Relaxed surfaces of In4Lu15ZrN20 (R3m)

Miller indices refer to the conventional cell with roughly a = 6.7 Å, c = 40.5 Å. A slab's termination, or an adsorbate's site, needn't be the most stable one. Unless it was free, the lattice is the bulk crystal's, which may come from another functional.

A (01-15) slab (12 In, 45 Lu, 60 N and 3 Zr atoms), relaxed in r2SCAN with the first 40 atoms held:
120
Lattice="6.6843 0 0 3.3422 16.5998 0 0 0 27.0838" pbc="T T F"
Lu 3.342 9.79 12.331
Lu 6.684 9.794 12.336
N 5.052 11.506 12.343
N 8.316 11.506 12.343
N 1.664 1.537 12.369
N 5.02 1.537 12.369
Lu 3.342 3.219 12.38
Lu 6.684 3.218 12.378
N 1.671 4.859 12.366
N 5.013 4.859 12.366
In 3.342 6.504 12.357
In 6.684 6.506 12.356
N 1.678 8.175 12.358
N 5.006 8.175 12.358
Lu 3.342 13.139 12.352
Zr 6.684 13.145 12.356
N 5.053 14.76 12.352
N 8.315 14.76 12.352
Lu 3.342 16.477 12.364
Lu 6.684 16.475 12.36
Lu 1.672 1.535 14.735
Lu 5.012 1.535 14.735
N 3.342 3.177 14.721
N 6.684 3.181 14.724
In 1.672 4.823 14.71
In 5.012 4.823 14.71
N 3.342 6.475 14.706
N 6.684 6.486 14.723
Lu 1.669 8.113 14.689
Lu 5.015 8.113 14.689
N 6.684 9.779 14.694
Lu 5.013 11.458 14.707
Lu 8.356 11.458 14.707
N 3.342 13.121 14.71
N 6.684 13.118 14.651
Lu 5.012 14.791 14.718
Lu 8.357 14.791 14.718
N 3.342 16.462 14.715
N 6.684 16.468 14.729
N 3.342 9.784 14.753
N 1.671 8.251 7.648
N 5.013 8.251 7.648
N 1.618 1.512 7.706
N 5.066 1.512 7.706
Lu 6.684 3.223 7.705
Lu 3.342 3.25 7.701
N 1.679 4.907 7.71
N 5.005 4.907 7.71
Lu 3.342 6.599 7.697
Lu 6.684 6.59 7.693
In 3.342 9.878 7.678
In 6.684 9.871 7.678
N 5.022 11.536 7.653
N 8.346 11.536 7.653
Lu 6.684 13.139 7.676
Lu 3.342 13.164 7.67
N 4.962 14.883 7.688
N 8.407 14.883 7.688
Lu 6.684 16.491 7.702
Zr 3.342 16.489 7.804
N 3.342 13.134 9.946
N 3.342 16.486 9.923
Lu 1.683 1.558 10.024
Lu 5.001 1.558 10.024
N 3.342 3.232 9.972
N 6.684 3.241 9.987
Lu 1.669 4.91 10.017
Lu 5.016 4.91 10.017
N 6.684 6.548 9.958
N 3.342 6.552 9.961
In 1.67 8.207 9.984
In 5.014 8.207 9.984
N 3.342 9.848 10.027
N 6.684 9.838 10.014
Lu 5.012 11.464 9.985
Lu 8.357 11.464 9.985
N 6.684 13.142 9.98
Lu 5.025 14.797 10.018
Lu 8.344 14.797 10.018
N 6.684 16.489 9.974
N 1.67 1.492 17.049
N 5.015 1.492 17.049
Lu 3.342 6.418 17.05
Lu 6.684 6.413 17.05
In 3.342 3.122 17.083
In 6.684 3.122 17.084
N 1.668 4.799 17.104
N 5.016 4.799 17.104
N 1.707 8.134 17.076
N 4.977 8.134 17.076
Zr 3.342 9.789 17.074
Lu 6.684 9.779 17.055
N 4.976 11.401 17.089
N 8.393 11.401 17.089
Lu 3.342 13.126 17.064
Lu 6.684 13.127 17.06
N 5.018 14.784 17.115
N 8.35 14.784 17.115
Lu 3.342 16.471 17.087
Lu 6.684 16.47 17.086
N 6.684 6.419 19.334
N 3.342 9.752 19.255
In 1.671 1.455 19.391
In 5.013 1.455 19.391
N 3.342 3.089 19.41
N 6.684 3.086 19.418
Lu 1.673 4.734 19.368
Lu 5.011 4.734 19.368
N 3.342 6.413 19.354
Lu 1.664 8.089 19.359
Lu 5.02 8.089 19.359
N 6.684 9.751 19.367
Lu 5.02 11.448 19.368
Lu 8.349 11.448 19.368
N 3.342 13.092 19.389
N 6.684 13.087 19.356
Lu 5.012 14.78 19.403
Lu 8.357 14.78 19.403
N 3.342 16.411 19.412
N 6.684 16.414 19.421

A (01-15) slab (12 In, 45 Lu, 60 N and 3 Zr atoms), relaxed in r2SCAN with the first 40 atoms held:
120
Lattice="6.6843 0 0 3.3422 16.5998 0 0 0 27.101" pbc="T T F"
N 6.684 13.118 12.331
Lu 1.672 1.535 12.414
Lu 5.012 1.535 12.414
N 3.342 3.177 12.401
N 6.684 3.181 12.403
In 1.672 4.823 12.39
In 5.012 4.823 12.39
N 3.342 6.475 12.385
N 6.684 6.486 12.403
Lu 1.669 8.113 12.368
Lu 5.015 8.113 12.368
N 3.342 9.784 12.433
N 6.684 9.779 12.374
Lu 5.013 11.458 12.386
Lu 8.356 11.458 12.386
N 3.342 13.121 12.39
Lu 5.012 14.791 12.398
Lu 8.357 14.791 12.398
N 3.342 16.462 12.394
N 6.684 16.468 12.409
In 3.342 3.141 14.746
In 6.684 3.14 14.747
N 1.664 4.811 14.748
N 5.02 4.811 14.748
Lu 3.342 6.429 14.726
Lu 6.684 6.425 14.721
N 1.71 8.141 14.733
N 4.974 8.141 14.733
Zr 3.342 9.781 14.746
Lu 6.684 9.775 14.742
N 4.973 11.396 14.742
N 8.395 11.396 14.742
N 1.671 1.495 14.756
N 5.013 1.495 14.756
Lu 3.342 13.111 14.751
Lu 6.684 13.112 14.754
N 5.02 14.773 14.759
N 8.349 14.773 14.759
Lu 3.342 16.455 14.77
Lu 6.684 16.453 14.768
Lu 1.672 1.553 7.736
Lu 5.012 1.553 7.736
Lu 1.67 4.911 7.737
Lu 5.014 4.911 7.737
N 3.342 6.577 7.689
N 6.684 6.57 7.698
In 1.669 8.19 7.719
In 5.015 8.19 7.719
N 3.342 9.848 7.719
N 6.684 9.836 7.682
Lu 5.007 11.464 7.708
Lu 8.361 11.464 7.708
N 3.342 13.142 7.716
Lu 5.008 14.813 7.733
Lu 8.361 14.813 7.733
N 6.684 16.487 7.74
N 3.342 3.246 7.759
N 6.684 3.246 7.755
N 6.684 13.142 7.821
N 3.342 16.482 7.757
N 1.668 1.549 10.026
N 5.016 1.549 10.026
N 1.67 4.869 10.005
N 5.014 4.869 10.005
In 3.342 6.521 10.022
In 6.684 6.521 10.021
Lu 3.342 9.778 10.027
Lu 6.684 9.776 10.025
N 5.049 11.491 9.989
N 8.32 11.491 9.989
Lu 3.342 13.128 10.041
Zr 6.684 13.129 10.029
N 5.049 14.764 10.008
N 8.32 14.764 10.008
Lu 3.342 16.471 10.045
Lu 6.684 16.469 10.044
Lu 3.342 3.225 10.05
Lu 6.684 3.225 10.051
N 1.677 8.172 10.062
N 5.007 8.172 10.062
In 1.667 1.434 17.117
In 5.017 1.434 17.117
N 6.684 3.105 17.138
Lu 1.684 4.727 17.07
Lu 5 4.727 17.07
N 3.342 6.404 17.111
Lu 1.682 8.116 17.073
Lu 5.002 8.116 17.073
N 3.342 9.75 17.098
N 6.684 9.756 17.132
Lu 5.015 11.439 17.098
Lu 8.353 11.439 17.098
Lu 5.013 14.78 17.122
Lu 8.356 14.78 17.122
N 3.342 16.41 17.089
N 6.684 16.416 17.092
N 3.342 3.114 17.157
N 6.684 6.41 17.167
N 3.342 13.114 17.162
N 6.684 13.107 17.152
Zr 6.684 6.429 19.287
Lu 3.342 3.031 19.404
Lu 6.684 3.068 19.401
N 1.621 4.778 19.381
N 5.063 4.778 19.381
Lu 3.342 6.409 19.388
N 1.613 7.997 19.392
N 5.071 7.997 19.392
Lu 3.342 9.778 19.396
Lu 6.684 9.751 19.402
N 5.002 11.39 19.423
N 8.367 11.39 19.423
Lu 3.342 13.096 19.442
Lu 6.684 13.092 19.442
In 3.342 16.373 19.428
In 6.684 16.366 19.428
N 1.675 1.422 19.457
N 5.01 1.422 19.457
N 5.016 14.732 19.459
N 8.353 14.732 19.459
